Relaxed surfaces of IrPd3Te4 (P-3m1)

Miller indices refer to the conventional cell with roughly a = 4.1 Å, c = 11.2 Å. A slab's termination, or an adsorbate's site, needn't be the most stable one. Unless it was free, the lattice is the bulk crystal's, which may come from another functional.

A (10-10) slab (3 Ir, 9 Pd and 12 Te atoms), relaxed in r2SCAN:
24
Lattice="4.1476 0 0 0 11.5414 0 0 0 23.8985" pbc="T T F"
Te 0 4.357 7.23
Te 0 10.347 7.293
Pd 2.074 2.912 8.399
Pd 2.074 5.765 8.4
Pd 2.074 8.745 8.421
Ir 2.074 0.061 8.51
Te 0 7.237 9.397
Te 0 1.407 9.549
Te 2.074 10.281 10.776
Te 2.074 4.36 10.859
Ir 0 0 11.949
Pd 0 5.771 11.949
Pd 0 8.632 11.885
Pd 0 2.909 12.014
Te 2.074 7.181 13.039
Te 2.074 1.26 13.123
Te 0 10.134 14.35
Te 0 4.305 14.501
Ir 2.074 11.48 15.389
Pd 2.074 2.796 15.477
Pd 2.074 5.776 15.499
Pd 2.074 8.63 15.5
Te 0 1.194 16.605
Te 0 7.184 16.669

A (01-12) slab (4 Ir, 12 Pd and 16 Te atoms), relaxed in r2SCAN:
32
Lattice="4.1476 0 0 0 13.5946 0 0 0 26.4981" pbc="T T F"
Te 2.074 6.399 8.078
Te 2.074 3.048 8.333
Te 0 10.107 8.333
Pd 0 4.774 8.763
Ir 2.074 11.654 8.98
Te 0 13.339 9.087
Pd 0 7.64 9.323
Pd 0 2.303 10.164
Pd 2.074 9.205 10.533
Pd 2.074 6.278 10.845
Te 0 4.681 11.498
Te 2.074 11.699 11.551
Ir 0 13.356 11.857
Te 2.074 1.545 11.997
Te 0 8.331 11.958
Pd 0 10.75 13.229
Pd 2.074 4.742 13.269
Te 0 0.353 14.501
Te 2.074 7.162 14.54
Ir 2.074 2.137 14.641
Te 0 3.794 14.947
Te 2.074 10.811 15
Pd 0 9.215 15.653
Pd 0 6.288 15.965
Pd 2.074 13.19 16.334
Pd 2.074 7.853 17.176
Te 2.074 2.153 17.411
Ir 0 3.839 17.518
Pd 2.074 10.719 17.735
Te 2.074 5.386 18.165
Te 0 12.445 18.166
Te 0 9.094 18.42

A (01-13) slab (4 Ir, 12 Pd and 16 Te atoms), relaxed in r2SCAN with the first 12 atoms held:
32
Lattice="4.1476 0 0 -2.0738 15.79 0 0 0 24.2481" pbc="T T F"
Pd 0 11.216 10.55
Ir 0 0 11.194
Te 2.074 1.756 11.192
Te 0 14.034 11.195
Pd 2.074 4.574 11.837
Te 2.074 10.977 12.411
Pd 0 9.121 12.506
Te 2.074 7.264 12.602
Pd 2.074 13.667 13.175
Te 0 0.695 13.82
Ir 2.074 2.451 13.819
Te 0 4.207 13.818
Te 2.074 6.349 7.118
Te 2.074 2.835 7.285
Pd 0 4.645 7.421
Pd 2.074 8.975 8.309
Te 2.074 11.702 8.48
Te 2.074 15.141 8.526
Ir 0 13.429 8.714
Pd 0 2.229 9.142
Pd 2.074 6.571 9.823
Te 0 8.504 9.839
Te 0 4.76 10.115
Pd 0 6.859 14.41
Pd 2.074 11.516 15.09
Te 0 9.736 15.198
Te 0 13.311 15.16
Pd 2.074 0.116 15.371
Pd 2.074 8.235 15.716
Ir 0 4.427 16.377
Te 2.074 2.697 16.523
Te 2.074 5.967 16.923

A (01-11) slab (3 Ir, 9 Pd and 12 Te atoms), relaxed in r2SCAN with the first 11 atoms held:
24
Lattice="4.1476 0 0 -2.0738 12.0874 0 0 0 24.5076" pbc="T T F"
Te 2.074 1.582 10.488
Pd 2.074 9.315 10.59
Te 0 4.864 10.721
Pd 2.074 6.577 11.442
Te 0 8.291 12.162
Pd 2.074 3.84 12.293
Te 2.074 11.573 12.395
Ir 2.074 1.067 13.156
Te 0 2.65 13.918
Pd 0 10.382 14.019
Te 2.074 5.931 14.151
Te 2.073 3.694 7.292
Pd -0.001 5.347 7.981
Te 0 11.003 8.61
Te 2.073 6.949 8.684
Pd 0.001 2.695 8.923
Pd -0.001 8.492 8.873
Ir 0 0.042 9.807
Pd 0 7.598 14.807
Pd 0 4.818 15.575
Te 2.072 9.21 15.576
Te 2.073 0.472 15.87
Ir 0 2.072 16.369
Te 2.073 3.601 17.216

A (10-14) slab (5 Ir, 15 Pd and 20 Te atoms), relaxed in r2SCAN:
40
Lattice="4.1476 0 0 0 18.4293 0 0 0 24.3143" pbc="T T F"
Te 2.074 7.839 6.778
Te 2.074 18.004 7.065
Te 2.074 3.059 7.466
Pd 0 1.243 7.667
Ir 2.074 15.532 8.033
Pd 2.074 5.584 8.184
Pd 0 8.522 8.216
Te 2.074 12.943 8.177
Pd 0 3.55 9.501
Te 0 15.553 9.475
Te 0 6.249 9.706
Pd 2.074 17.744 9.766
Pd 2.074 7.969 10.017
Ir 0 12.895 9.955
Te 0 0.935 10.348
Te 0 10.204 10.373
Te 2.074 3.501 11.604
Te 2.074 12.696 11.643
Pd 0 14.891 12.128
Pd 2.074 0.814 12.157
Pd 0 5.165 12.187
Ir 2.074 10.028 12.157
Te 2.074 7.36 12.672
Te 2.074 16.556 12.71
Te 0 9.853 13.941
Te 0 0.692 13.966
Pd 2.074 12.088 14.298
Ir 0 7.162 14.359
Pd 2.074 2.313 14.549
Te 0 13.807 14.609
Te 0 4.503 14.839
Pd 0 16.507 14.814
Te 2.074 7.114 16.138
Pd 0 11.534 16.098
Pd 2.074 14.473 16.13
Ir 2.074 4.524 16.282
Pd 0 0.384 16.647
Te 2.074 16.998 16.848
Te 2.074 2.052 17.249
Te 2.074 12.217 17.537

A (10-11) slab (9 Ir, 27 Pd and 36 Te atoms), relaxed in r2SCAN with the first 33 atoms held:
72
Lattice="12.264 0 0 -2.1041 12.2637 0 0 0 24.6091" pbc="T T F"
Te 11.369 4.055 10.4
Te 10.667 8.143 10.4
Te 9.966 12.23 10.4
Pd 4.028 2.795 10.59
Pd 3.327 6.883 10.59
Pd 2.625 10.971 10.59
Te 8.951 1.536 10.78
Te 8.25 5.624 10.78
Te 7.548 9.712 10.78
Pd 6.726 3.258 11.442
Pd 6.024 7.346 11.442
Pd 5.323 11.434 11.442
Te 5.366 0.921 12.156
Te 4.665 5.009 12.156
Te 3.964 9.096 12.156
Ir 9.459 3.727 12.305
Ir 8.757 7.815 12.305
Ir 8.056 11.903 12.305
Te 1.988 2.445 12.454
Te 1.287 6.533 12.454
Te 0.586 10.621 12.454
Pd 0.629 0.108 13.168
Pd -0.072 4.196 13.168
Pd -0.774 8.284 13.168
Te 10.667 1.83 13.829
Te 9.966 5.918 13.829
Te 9.265 10.006 13.829
Pd 3.327 0.571 14.019
Pd 2.625 4.659 14.019
Pd 1.924 8.747 14.019
Te 7.548 3.399 14.209
Te 6.847 7.487 14.209
Te 6.146 11.575 14.209
Te 9.112 7.884 7.415
Te 5.592 11.487 7.387
Te 8.617 12.009 7.403
Te 9.857 3.777 7.458
Pd 8.233 1.85 8.192
Pd 6.846 9.132 8.207
Te 4.895 7.272 8.307
Pd 7.258 6.287 8.486
Te 6.087 3.267 8.722
Pd 5.91 0.548 8.831
Pd 4.224 9.77 8.764
Te 3.282 0.519 8.977
Ir 10.941 1.858 8.953
Ir 10.104 5.93 8.979
Te 1.736 8.813 8.972
Ir 9.445 10.054 8.955
Te 2.594 4.65 9.068
Pd -0.159 10.552 9.743
Pd 1.3 2.371 9.784
Pd 0.582 6.358 9.787
Pd 5.414 5.157 14.812
Pd 4.697 9.18 14.835
Pd 6.151 1.032 14.859
Te 4.143 2.762 15.539
Te 3.354 6.899 15.545
Ir 7.323 9.677 15.632
Ir 8.904 1.49 15.67
Ir 8.183 5.644 15.67
Pd 0.57 10.622 15.728
Te 1.074 0.383 15.892
Te -0.274 8.18 15.902
Te 3.065 11.023 15.894
Pd 11.576 2.609 16.18
Pd 11.084 5.492 16.177
Te 1.173 4.41 16.303
Pd 10.12 10.145 16.374
Te 8.538 7.864 17.106
Te 7.872 11.781 17.105
Te 9.28 3.7 17.152
